Relaxed surfaces of Cu5Zn4Ni2 (I4/mmm)

Miller indices refer to the conventional cell with roughly a = 2.6 Å, c = 37.9 Å. A slab's termination, or an adsorbate's site, needn't be the most stable one. Unless it was free, the lattice is the bulk crystal's, which may come from another functional.

A (001) slab (5 Cu, 2 Ni and 4 Zn atoms), relaxed in RPBE with the first 7 atoms held:
11
Lattice="2.6937 0 0 0 2.6937 0 0 0 31.7573" pbc="T T F"
Zn 0 0 10.491
Cu 1.347 1.347 12.339
Cu 0 0 14.081
Cu 1.347 1.347 15.813
Cu 0 0 17.555
Zn 1.347 1.347 19.403
Ni 0 0 21.115
Zn 0 0 7.115
Ni 1.347 1.347 8.764
Zn 1.347 1.347 22.83
Cu 0 0 24.61

A (001) slab with H added as an adsorbate (20 Cu, 1 H, 8 Ni and 16 Zn atoms), relaxed in RPBE with the first 36 atoms held:
45
Lattice="5.3873 0 0 0 5.3873 0 0 0 31.7573" pbc="T T F"
Zn 0 0 5.865
Zn 2.694 0 5.865
Zn 0 2.694 5.865
Zn 2.694 2.694 5.865
Ni 1.347 1.347 7.514
Ni 4.041 1.347 7.514
Ni 1.347 4.041 7.514
Ni 4.041 4.041 7.514
Zn 0 0 9.241
Zn 2.694 0 9.241
Zn 0 2.694 9.241
Zn 2.694 2.694 9.241
Cu 1.347 1.347 11.089
Cu 4.041 1.347 11.089
Cu 1.347 4.041 11.089
Cu 4.041 4.041 11.089
Cu 0 0 12.831
Cu 2.694 0 12.831
Cu 0 2.694 12.831
Cu 2.694 2.694 12.831
Cu 1.347 1.347 14.563
Cu 4.041 1.347 14.563
Cu 1.347 4.041 14.563
Cu 4.041 4.041 14.563
Cu 0 0 16.305
Cu 2.694 0 16.305
Cu 0 2.694 16.305
Cu 2.694 2.694 16.305
Zn 1.347 1.347 18.153
Zn 4.041 1.347 18.153
Zn 1.347 4.041 18.153
Zn 4.041 4.041 18.153
Ni 0 0 19.865
Ni 2.694 0 19.865
Ni 0 2.694 19.865
Ni 2.694 2.694 19.865
Zn 1.358 4.041 21.549
Zn 4.03 4.041 21.549
Zn 1.32 1.347 21.614
Zn 4.067 1.347 21.614
Cu 2.694 0.022 23.349
Cu 2.694 2.672 23.349
Cu 0 2.722 23.453
Cu 0 5.359 23.453
H 0 4.041 24.463

A (001) slab with H added as an adsorbate (20 Cu, 1 H, 8 Ni and 16 Zn atoms), relaxed in RPBE with the first 36 atoms held:
45
Lattice="5.3873 0 0 0 5.3873 0 0 0 31.7573" pbc="T T F"
Zn 0 0 5.865
Zn 2.694 0 5.865
Zn 0 2.694 5.865
Zn 2.694 2.694 5.865
Ni 1.347 1.347 7.514
Ni 4.041 1.347 7.514
Ni 1.347 4.041 7.514
Ni 4.041 4.041 7.514
Zn 0 0 9.241
Zn 2.694 0 9.241
Zn 0 2.694 9.241
Zn 2.694 2.694 9.241
Cu 1.347 1.347 11.089
Cu 4.041 1.347 11.089
Cu 1.347 4.041 11.089
Cu 4.041 4.041 11.089
Cu 0 0 12.831
Cu 2.694 0 12.831
Cu 0 2.694 12.831
Cu 2.694 2.694 12.831
Cu 1.347 1.347 14.563
Cu 4.041 1.347 14.563
Cu 1.347 4.041 14.563
Cu 4.041 4.041 14.563
Cu 0 0 16.305
Cu 2.694 0 16.305
Cu 0 2.694 16.305
Cu 2.694 2.694 16.305
Zn 1.347 1.347 18.153
Zn 4.041 1.347 18.153
Zn 1.347 4.041 18.153
Zn 4.041 4.041 18.153
Ni 0 0 19.865
Ni 2.694 0 19.865
Ni 0 2.694 19.865
Ni 2.694 2.694 19.865
Zn 1.347 1.347 21.45
Zn 4.041 1.347 21.593
Zn 1.347 4.041 21.593
Zn 4.041 4.041 21.654
Cu 0.03 0.03 23.412
Cu 2.664 0.03 23.412
Cu 0.03 2.664 23.412
Cu 2.664 2.664 23.412
H 1.347 1.347 23.936

A (001) slab with H added as an adsorbate (20 Cu, 1 H, 8 Ni and 16 Zn atoms), relaxed in RPBE with the first 36 atoms held:
45
Lattice="5.3873 0 0 0 5.3873 0 0 0 31.7573" pbc="T T F"
Cu 0 0 5.897
Cu 2.694 0 5.897
Cu 0 2.694 5.897
Cu 2.694 2.694 5.897
Zn 1.347 1.347 7.678
Zn 4.041 1.347 7.678
Zn 1.347 4.041 7.678
Zn 4.041 4.041 7.678
Ni 0 0 9.393
Ni 2.694 0 9.393
Ni 0 2.694 9.393
Ni 2.694 2.694 9.393
Zn 1.347 1.347 11.104
Zn 4.041 1.347 11.104
Zn 1.347 4.041 11.104
Zn 4.041 4.041 11.104
Cu 0 0 12.952
Cu 2.694 0 12.952
Cu 0 2.694 12.952
Cu 2.694 2.694 12.952
Cu 1.347 1.347 14.695
Cu 4.041 1.347 14.695
Cu 1.347 4.041 14.695
Cu 4.041 4.041 14.695
Cu 0 0 16.426
Cu 2.694 0 16.426
Cu 0 2.694 16.426
Cu 2.694 2.694 16.426
Cu 1.347 1.347 18.169
Cu 4.041 1.347 18.169
Cu 1.347 4.041 18.169
Cu 4.041 4.041 18.169
Zn 0 0 20.016
Zn 2.694 0 20.016
Zn 0 2.694 20.016
Zn 2.694 2.694 20.016
Ni 1.315 1.315 21.752
Ni 4.073 1.315 21.752
Ni 1.315 4.073 21.752
Ni 4.073 4.073 21.752
Zn 2.694 2.694 23.312
Zn 2.694 0 23.361
Zn 0 2.694 23.361
Zn 0 0 23.638
H 0 0 25.222

A (001) slab with CH3 added as an adsorbate (1 C, 20 Cu, 3 H, 8 Ni and 16 Zn atoms), relaxed in RPBE with the first 36 atoms held:
48
Lattice="5.3873 0 0 0 5.3873 0 0 0 31.7573" pbc="T T F"
Cu 0 0 5.897
Cu 2.694 0 5.897
Cu 0 2.694 5.897
Cu 2.694 2.694 5.897
Zn 1.347 1.347 7.678
Zn 4.041 1.347 7.678
Zn 1.347 4.041 7.678
Zn 4.041 4.041 7.678
Ni 0 0 9.393
Ni 2.694 0 9.393
Ni 0 2.694 9.393
Ni 2.694 2.694 9.393
Zn 1.347 1.347 11.104
Zn 4.041 1.347 11.104
Zn 1.347 4.041 11.104
Zn 4.041 4.041 11.104
Cu 0 0 12.952
Cu 2.694 0 12.952
Cu 0 2.694 12.952
Cu 2.694 2.694 12.952
Cu 1.347 1.347 14.695
Cu 4.041 1.347 14.695
Cu 1.347 4.041 14.695
Cu 4.041 4.041 14.695
Cu 0 0 16.426
Cu 2.694 0 16.426
Cu 0 2.694 16.426
Cu 2.694 2.694 16.426
Cu 1.347 1.347 18.169
Cu 4.041 1.347 18.169
Cu 1.347 4.041 18.169
Cu 4.041 4.041 18.169
Zn 0 0 20.016
Zn 2.694 0 20.016
Zn 0 2.694 20.016
Zn 2.694 2.694 20.016
Ni 1.309 1.309 21.753
Ni 4.078 1.309 21.752
Ni 1.309 4.078 21.753
Ni 4.078 4.078 21.752
Zn 2.693 0 23.329
Zn 2.694 2.693 23.299
Zn 5.385 2.694 23.329
Zn 0 0 23.734
C 5.384 5.383 25.779
H 0.404 0.938 26.17
H 0.61 4.557 26.165
H 4.363 5.263 26.167

A (001) slab with CH3 added as an adsorbate (1 C, 20 Cu, 3 H, 8 Ni and 16 Zn atoms), relaxed in RPBE with the first 36 atoms held:
48
Lattice="5.3873 0 0 0 5.3873 0 0 0 31.7573" pbc="T T F"
Zn 0 0 5.865
Zn 2.694 0 5.865
Zn 0 2.694 5.865
Zn 2.694 2.694 5.865
Ni 1.347 1.347 7.514
Ni 4.041 1.347 7.514
Ni 1.347 4.041 7.514
Ni 4.041 4.041 7.514
Zn 0 0 9.241
Zn 2.694 0 9.241
Zn 0 2.694 9.241
Zn 2.694 2.694 9.241
Cu 1.347 1.347 11.089
Cu 4.041 1.347 11.089
Cu 1.347 4.041 11.089
Cu 4.041 4.041 11.089
Cu 0 0 12.831
Cu 2.694 0 12.831
Cu 0 2.694 12.831
Cu 2.694 2.694 12.831
Cu 1.347 1.347 14.563
Cu 4.041 1.347 14.563
Cu 1.347 4.041 14.563
Cu 4.041 4.041 14.563
Cu 0 0 16.305
Cu 2.694 0 16.305
Cu 0 2.694 16.305
Cu 2.694 2.694 16.305
Zn 1.347 1.347 18.153
Zn 4.041 1.347 18.153
Zn 1.347 4.041 18.153
Zn 4.041 4.041 18.153
Ni 0 0 19.865
Ni 2.694 0 19.865
Ni 0 2.694 19.865
Ni 2.694 2.694 19.865
Zn 1.3 1.345 21.625
Zn 4.087 1.345 21.625
Zn 1.346 4.039 21.554
Zn 4.041 4.039 21.554
Cu 2.694 0.013 23.298
Cu 2.694 2.665 23.294
Cu 0 2.776 23.484
Cu 0 5.315 23.527
C 0 4.16 25.287
H 0 3.075 25.54
H 0.901 4.567 25.765
H 4.487 4.567 25.765
